Relaxed structures: Fm-3m Al(111) on I-42d SiO2(110)

15 cells of Al(111) on 4 of SiO2(110), with [31-4] along [1-11]; the film is strained by −0.1% and −1.7% in the plane and +0.9% along its normal. The learned potential PET-MAD placed the film on the substrate, for up to three pairs of terminations. DFT then relaxed up to 6 Å on each side of the interface, with the rest of the substrate held and the rest of the film rigid, and the same atoms of each slab alone.

The interface (Al90O88Si44), relaxed in r2SCAN+rVV10:
222
Lattice="10.0499 0 0 -0.5495 10.0349 0 0 0 46.08" pbc="T T F"
O 0.726 2.079 7.092
O 5.751 2.079 7.092
O 0.452 7.096 7.092
O 5.477 7.096 7.092
Si 1.906 2.477 7.947
Si 6.931 2.477 7.947
Si 1.631 7.495 7.947
Si 6.656 7.495 7.947
O 2.495 3.944 8.226
O 7.52 3.944 8.226
O 2.22 8.961 8.226
O 7.245 8.961 8.226
O 2.734 1.488 8.914
O 7.759 1.488 8.914
O 2.459 6.505 8.914
O 7.484 6.505 8.914
Si 2.254 4.988 9.437
Si 7.279 4.988 9.437
Si 1.98 10.005 9.437
Si 7.005 10.005 9.437
O 0.75 4.742 9.968
O 5.775 4.742 9.968
O 0.476 9.76 9.968
O 5.501 9.76 9.968
O 3.265 4.736 10.664
O 8.29 4.736 10.664
O 2.99 9.754 10.664
O 8.015 9.754 10.664
Si 0.012 0 11.19
Si 5.037 0 11.19
Si -0.263 5.017 11.19
Si 4.762 5.017 11.19
O 0.188 1.528 11.678
O 5.213 1.528 11.678
O -0.087 6.546 11.678
O 4.938 6.546 11.678
O 0.05 4.034 12.429
O 5.075 4.034 12.429
O -0.225 9.051 12.429
O 4.8 9.051 12.429
Si -0.137 2.509 12.92
Si 4.888 2.509 12.92
Si -0.412 7.526 12.92
Si 4.613 7.526 12.92
O 3.375 2.238 13.411
O 8.4 2.238 13.411
O 3.1 7.255 13.411
O 8.125 7.255 13.411
O 0.863 2.238 14.156
O 5.888 2.238 14.156
O 0.588 7.255 14.156
O 5.613 7.255 14.156
Si 2.375 2.509 14.647
Si 7.4 2.509 14.647
Si 2.1 7.526 14.647
Si 7.125 7.526 14.647
O 2.563 4.034 15.138
O 7.588 4.034 15.138
O 2.288 9.051 15.138
O 7.313 9.051 15.138
O 2.7 1.525 15.884
O 7.725 1.525 15.884
O 2.425 6.543 15.884
O 7.45 6.543 15.884
Si 2.513 0 16.375
Si 7.537 0 16.375
Si 2.238 5.017 16.375
Si 7.263 5.017 16.375
O 0.725 4.747 16.866
O 5.75 4.747 16.866
O 0.45 9.764 16.866
O 5.475 9.764 16.866
O 3.238 4.747 17.611
O 8.263 4.747 17.611
O 2.963 9.764 17.611
O 7.988 9.764 17.611
Si 0 0 18.102
Si 5.025 0 18.102
Si -0.275 5.017 18.102
Si 4.75 5.017 18.102
O 0.188 1.525 18.593
O 5.213 1.525 18.593
O -0.087 6.543 18.593
O 4.938 6.543 18.593
O 0.05 4.034 19.338
O 5.075 4.034 19.338
O -0.225 9.051 19.338
O 4.8 9.051 19.338
Si -0.137 2.509 19.829
Si 4.888 2.509 19.829
Si -0.412 7.526 19.829
Si 4.613 7.526 19.829
O 8.412 2.162 20.339
O 3.349 2.332 20.272
O 3.102 7.184 20.267
O 8.132 7.31 20.378
O 0.859 2.222 21.064
O 5.875 2.207 21.064
O 0.609 7.245 21.056
O 5.608 7.32 21.081
Si 2.362 2.579 21.523
Si 2.133 7.523 21.508
Si 7.395 2.428 21.566
Si 7.117 7.518 21.622
O 2.374 9.087 21.85
O 7.642 3.948 22.038
O 2.412 4.107 22.028
O 7.328 8.974 22.289
O 2.823 1.585 22.704
O 7.62 1.46 22.836
O 7.372 6.434 22.775
O 2.518 6.609 22.788
Si 2.675 0.035 23.1
Si 7.253 4.913 23.268
Si 2.219 5.095 23.293
Si 7.128 10.024 23.495
O 5.75 4.538 23.736
O 0.645 9.775 23.663
O 0.713 5.049 23.857
O 5.787 9.683 24.338
O 3.191 9.768 24.256
O 3.238 4.622 24.465
O 8.269 4.732 24.514
O 8.322 10.014 24.589
Si 0.382 0.334 24.936
Si 4.773 4.863 25
Si 9.657 5.487 24.969
O 9.428 7.1 25.046
O 0.617 1.93 25.122
Si 4.448 9.762 25.25
O 4.88 6.416 25.471
O 5.041 1.247 26.05
Al 9.28 7.686 26.699
Al 0.886 2.378 26.813
Al 5.531 3.804 27.218
Al 4.738 6.42 27.238
Al 1.083 9.683 27.198
Al 3.592 1.67 27.264
Al 0.11 4.942 27.339
Al 6.372 1.127 27.392
Al 2.772 4.306 27.425
Al 8.982 0.347 27.493
Al 8.215 3.03 27.484
Al 1.912 7.016 27.488
Al 6.655 8.418 27.511
Al 3.863 8.865 27.452
Al 7.439 5.75 27.561
Al 0.597 0.857 29.59
Al 5.165 2.207 29.623
Al 4.382 4.873 29.637
Al 3.299 0.166 29.68
Al 9.808 3.495 29.745
Al 8.995 6.211 29.721
Al 0.801 8.224 29.712
Al 5.417 9.57 29.726
Al 7.898 1.518 29.798
Al 2.446 2.839 29.751
Al 7.075 4.187 29.805
Al 1.623 5.514 29.766
Al 6.254 6.882 29.786
Al 3.532 7.49 29.77
Al 8.166 8.856 29.79
Al 4.797 0.617 32.062
Al 2.08 1.286 32.062
Al 9.413 1.955 32.062
Al 6.697 2.624 32.062
Al 3.98 3.293 32.062
Al 1.264 3.962 32.062
Al 8.597 4.631 32.062
Al 5.88 5.3 32.062
Al 3.164 5.969 32.062
Al 0.447 6.638 32.062
Al 7.78 7.307 32.062
Al 5.064 7.976 32.062
Al 2.347 8.645 32.062
Al -0.37 9.314 32.062
Al 6.964 9.983 32.062
Al 9.052 0.394 34.379
Al 6.336 1.063 34.379
Al 3.619 1.732 34.379
Al 0.902 2.401 34.379
Al 8.236 3.07 34.379
Al 5.519 3.739 34.379
Al 2.802 4.408 34.379
Al 0.086 5.077 34.379
Al 7.419 5.746 34.379
Al 4.702 6.415 34.379
Al 1.986 7.084 34.379
Al 9.319 7.753 34.379
Al 6.602 8.422 34.379
Al 3.886 9.091 34.379
Al 1.169 9.76 34.379
Al 3.271 0.162 36.69
Al 0.554 0.831 36.69
Al 7.888 1.5 36.69
Al 5.171 2.169 36.69
Al 2.455 2.838 36.69
Al 9.788 3.507 36.69
Al 7.071 4.176 36.69
Al 4.355 4.845 36.69
Al 1.638 5.513 36.69
Al 8.971 6.183 36.69
Al 6.255 6.851 36.69
Al 3.538 7.521 36.69
Al 0.822 8.19 36.69
Al 8.155 8.858 36.69
Al 5.438 9.527 36.69
Al 4.817 0.602 39.022
Al 2.101 1.271 39.022
Al 9.434 1.94 39.022
Al 6.718 2.609 39.022
Al 4.001 3.278 39.022
Al 1.284 3.947 39.022
Al 8.618 4.616 39.022
Al 5.901 5.285 39.022
Al 3.184 5.954 39.022
Al 0.468 6.623 39.022
Al 7.801 7.292 39.022
Al 5.084 7.961 39.022
Al 2.368 8.63 39.022
Al -0.349 9.299 39.022
Al 6.985 9.968 39.022

The strained slab of Fm-3m Al(111) alone (Al90), relaxed in r2SCAN+rVV10:
90
Lattice="10.0499 0 0 -0.5495 10.0349 0 0 0 25.6" pbc="T T F"
Al 9.066 0.41 7
Al 6.349 1.079 7
Al 3.632 1.748 7
Al 0.916 2.417 7
Al 8.249 3.086 7
Al 5.533 3.755 7
Al 2.816 4.424 7
Al 0.099 5.093 7
Al 7.433 5.762 7
Al 4.716 6.431 7
Al 1.999 7.1 7
Al 9.333 7.769 7
Al 6.616 8.438 7
Al 3.899 9.107 7
Al 1.183 9.776 7
Al 3.279 0.18 9.349
Al 0.562 0.849 9.349
Al 7.896 1.518 9.349
Al 5.179 2.187 9.349
Al 2.462 2.856 9.349
Al 9.796 3.525 9.349
Al 7.079 4.194 9.349
Al 4.363 4.863 9.349
Al 1.646 5.532 9.349
Al 8.979 6.201 9.349
Al 6.263 6.87 9.349
Al 3.546 7.539 9.349
Al 0.829 8.208 9.349
Al 8.163 8.877 9.349
Al 5.446 9.546 9.349
Al 4.824 0.624 11.64
Al 2.107 1.293 11.64
Al 9.44 1.962 11.64
Al 6.724 2.631 11.64
Al 4.007 3.3 11.64
Al 1.291 3.969 11.64
Al 8.624 4.638 11.64
Al 5.907 5.307 11.64
Al 3.191 5.975 11.64
Al 0.474 6.644 11.64
Al 7.807 7.313 11.64
Al 5.091 7.982 11.64
Al 2.374 8.651 11.64
Al -0.342 9.32 11.64
Al 6.991 9.989 11.64
Al 9.079 0.401 13.958
Al 6.363 1.069 13.958
Al 3.646 1.739 13.958
Al 0.929 2.408 13.958
Al 8.263 3.076 13.958
Al 5.546 3.746 13.958
Al 2.829 4.415 13.958
Al 0.113 5.083 13.958
Al 7.446 5.752 13.958
Al 4.73 6.421 13.958
Al 2.013 7.09 13.958
Al 9.346 7.759 13.958
Al 6.63 8.428 13.958
Al 3.913 9.097 13.958
Al 1.196 9.766 13.958
Al 3.298 0.168 16.269
Al 0.582 0.837 16.269
Al 7.915 1.506 16.269
Al 5.198 2.175 16.269
Al 2.482 2.844 16.269
Al 9.815 3.513 16.269
Al 7.098 4.182 16.269
Al 4.382 4.851 16.269
Al 1.665 5.52 16.269
Al 8.998 6.189 16.269
Al 6.282 6.858 16.269
Al 3.565 7.527 16.269
Al 0.849 8.196 16.269
Al 8.182 8.865 16.269
Al 5.465 9.534 16.269
Al 4.845 0.609 18.601
Al 2.128 1.278 18.601
Al 9.461 1.946 18.601
Al 6.745 2.616 18.601
Al 4.028 3.284 18.601
Al 1.311 3.954 18.601
Al 8.645 4.622 18.601
Al 5.928 5.292 18.601
Al 3.211 5.96 18.601
Al 0.495 6.63 18.601
Al 7.828 7.299 18.601
Al 5.112 7.968 18.601
Al 2.395 8.636 18.601
Al -0.322 9.306 18.601
Al 7.012 9.974 18.601
